Relaxed surfaces of Ag5SbS4 (Cc)

Miller indices refer to the conventional cell with roughly a = 7.7 Å, b = 12.3 Å, c = 8.5 Å, beta = 91.7°. A slab's termination, or an adsorbate's site, needn't be the most stable one. Unless it was free, the lattice is the bulk crystal's, which may come from another functional.

A (100) slab (30 Ag, 24 S and 6 Sb atoms), relaxed in r2SCAN with the first 24 atoms held:
60
Lattice="8.7471 0 0 0 12.431 0 0 0 25.8363" pbc="T T F"
S 0.973 3.275 10.829
S 5.347 9.156 10.829
S 5.203 2.807 11.104
S 0.829 9.624 11.104
Ag 5.933 5.197 11.478
Ag 1.559 7.234 11.478
Ag 7.287 1.564 11.695
Ag 2.914 10.867 11.695
Ag 8.604 4.421 12.745
Ag 4.231 8.01 12.745
S 0.216 0.221 13.017
Sb 3.737 2.103 12.959
Sb 8.11 10.328 12.959
S 4.59 12.21 13.017
S 2.949 5.9 13.067
S 7.322 6.531 13.067
Ag 5.372 5.585 14.4
Ag 0.998 6.846 14.4
Ag 7.254 1.43 14.573
Ag 2.881 11.001 14.573
S 5.188 2.941 14.733
S 0.815 9.49 14.733
S 0.671 3.409 15.007
S 5.044 9.022 15.007
S 1.19 3.541 7.057
S 5.563 8.89 7.057
Ag 1.927 1.449 7.922
Ag 6.301 10.982 7.922
Ag 3.047 4.743 7.96
Ag 7.421 7.688 7.96
S 7.032 0.583 8.942
Sb 8.393 4.097 8.887
Sb 4.02 8.334 8.887
S 2.659 11.848 8.942
S 4.761 5.977 9.093
S 0.388 6.454 9.093
Ag 4.44 1.099 9.325
Ag 0.066 11.332 9.325
Ag 1.578 0.829 10.761
Ag 3.076 4.803 10.753
Ag 7.45 7.628 10.753
Ag 5.951 11.602 10.761
Ag 1.372 0.964 15.3
Ag 5.746 11.467 15.3
Ag 2.816 4.662 15.377
Ag 7.19 7.769 15.377
Ag 4.191 1.296 16.32
Ag 8.564 11.135 16.32
S 4.464 5.941 16.95
S 0.091 6.49 16.95
Sb 8.092 4.132 17.009
Sb 3.719 8.299 17.009
S 6.971 0.418 17.061
S 2.598 12.013 17.061
Ag 1.774 1.591 18.057
Ag 2.709 4.802 18.131
Ag 7.083 7.629 18.131
Ag 6.148 10.84 18.057
S 0.809 3.585 18.912
S 5.182 8.846 18.912

A (010) slab (20 Ag, 16 S and 4 Sb atoms), relaxed in r2SCAN with the first 16 atoms held:
40
Lattice="7.8135 0 0 -0.3548 8.7399 0 0 0 26.4966" pbc="T T F"
Ag 5.494 1.222 10.771
Ag 2.552 1.664 11.159
Ag 1.507 7.48 11.57
Ag 6.443 7.396 11.705
Ag 3.709 4.385 11.935
Sb 0.036 3.9 12.243
S 5.937 5.289 12.947
S 1.75 5.422 13.081
S 5.834 1.052 13.415
S 2.208 0.92 13.549
Sb 3.766 8.27 14.253
Ag 7.794 0.015 14.562
Ag 2.714 3.026 14.792
Ag 5.591 3.11 14.926
Ag 6.281 6.034 15.337
Ag 1.41 5.592 15.726
S 2.007 0.995 7.153
S 6.176 0.968 7.204
Sb -0.141 8.341 7.935
Ag 4.041 0.157 8.305
Ag 6.711 2.875 8.589
Ag 1.741 2.93 8.677
Ag 2.31 5.702 9.549
Ag 5.419 5.538 9.71
S 4.098 3.15 9.826
S 0.043 4.677 9.811
S 3.898 7.422 10.3
S 0.244 0.359 10.369
S 3.973 4.729 16.128
S 0.169 3.052 16.196
S 4.128 0.307 16.685
S 0.014 7.52 16.67
Ag 1.69 1.168 16.786
Ag 6.394 1.332 16.947
Ag 5.47 7.3 17.819
Ag 2.627 7.245 17.908
Ag -0.044 4.527 18.192
Sb 3.943 3.971 18.562
S 2.092 5.338 19.293
S 5.736 5.365 19.344

A (001) slab (20 Ag, 16 S and 4 Sb atoms), relaxed in r2SCAN with the first 20 atoms held:
40
Lattice="7.3413 0 0 -3.1833 6.6152 0 0 0 31.0969" pbc="T T F"
Sb 3.879 2.219 11.57
Ag -1.769 5.493 12.055
S 1.924 3.476 12.425
S 3.457 0.225 12.959
S 5.5 3.225 13.092
Ag 0.217 1.529 13.262
Ag 2.48 5.86 13.704
Ag 2.674 1.315 15.066
Ag 4.092 3.823 15.15
S -2.916 6.447 15.157
Sb 0.224 4.307 15.94
Ag 5.623 0.638 16.425
S 2.204 3.091 16.795
S -1.39 3.062 17.329
S 0.426 6.204 17.462
Ag 1.19 0.708 17.632
Ag 4.111 4.626 18.074
Ag -0.069 2.83 19.436
S 6.979 0.018 19.527
Ag 1.576 5.194 19.52
Sb 0.237 4.63 7.229
S 2.24 3.382 7.76
Ag 5.801 1.091 8.486
S -1.35 3.524 8.735
S 0.495 6.505 8.764
Ag 1.522 1.384 9.06
Ag 3.768 4.864 9.061
S -0.054 0.211 10.609
Ag 0.017 3.231 10.784
Ag 1.648 5.552 10.83
Sb 3.544 1.985 20.32
Ag -1.989 5.169 20.763
S 1.648 3.183 21.227
S 0.211 6.458 21.588
Ag -0.131 1.315 21.92
S 5.179 2.929 21.882
Ag 2.014 6.443 23.161
Ag 1.793 0.025 23.371
Ag 4.136 4.471 23.41
S 3.904 6.547 24.601

A (110) slab (20 Ag, 16 S and 4 Sb atoms), relaxed in r2SCAN with the first 17 atoms held:
40
Lattice="7.3413 0 0 -0.1888 8.7451 0 0 0 29.2201" pbc="T T F"
Ag 0.028 3.199 11.825
Sb 3.501 3.972 12.336
Ag 0.047 6.094 12.728
Ag 4.854 7.519 13.346
Ag 1.509 0.048 13.388
Ag 5.758 1.684 13.811
S 3.704 5.428 14.284
S 0.362 3.116 14.448
S 3.551 0.906 14.766
S 7.074 7.477 14.784
Ag 5.717 4.355 15.297
Ag 1.284 5.559 15.409
Ag 2.769 2.974 15.927
Ag 0.311 1.164 16.079
Sb 3.784 8.194 16.711
Ag 0.025 7.289 17.591
S 6.045 5.176 17.751
S 3.484 2.915 7.536
Ag 1.287 2.062 7.711
S 6.498 1.13 8.097
Ag 2.51 4.342 9.119
Ag 5.687 3.161 9.328
Ag 3.396 1.487 9.604
Sb 6.852 8.435 9.942
S 1.927 5.5 11.115
Ag 3.08 7.625 11.149
S 1.323 1.091 11.159
S 5.513 4.824 11.182
S 5.126 0.455 11.351
S 5.592 1.006 17.798
S 2.34 4.585 17.798
S 2.009 0.259 17.976
Ag 4.319 3.053 18.18
Sb 0.337 3.822 19.069
Ag 4.087 5.724 19.415
Ag 4.955 8.567 19.812
Ag 1.782 7.313 19.864
S 0.873 5.229 20.951
Ag 6.146 6.288 21.3
S 3.975 7.21 21.465
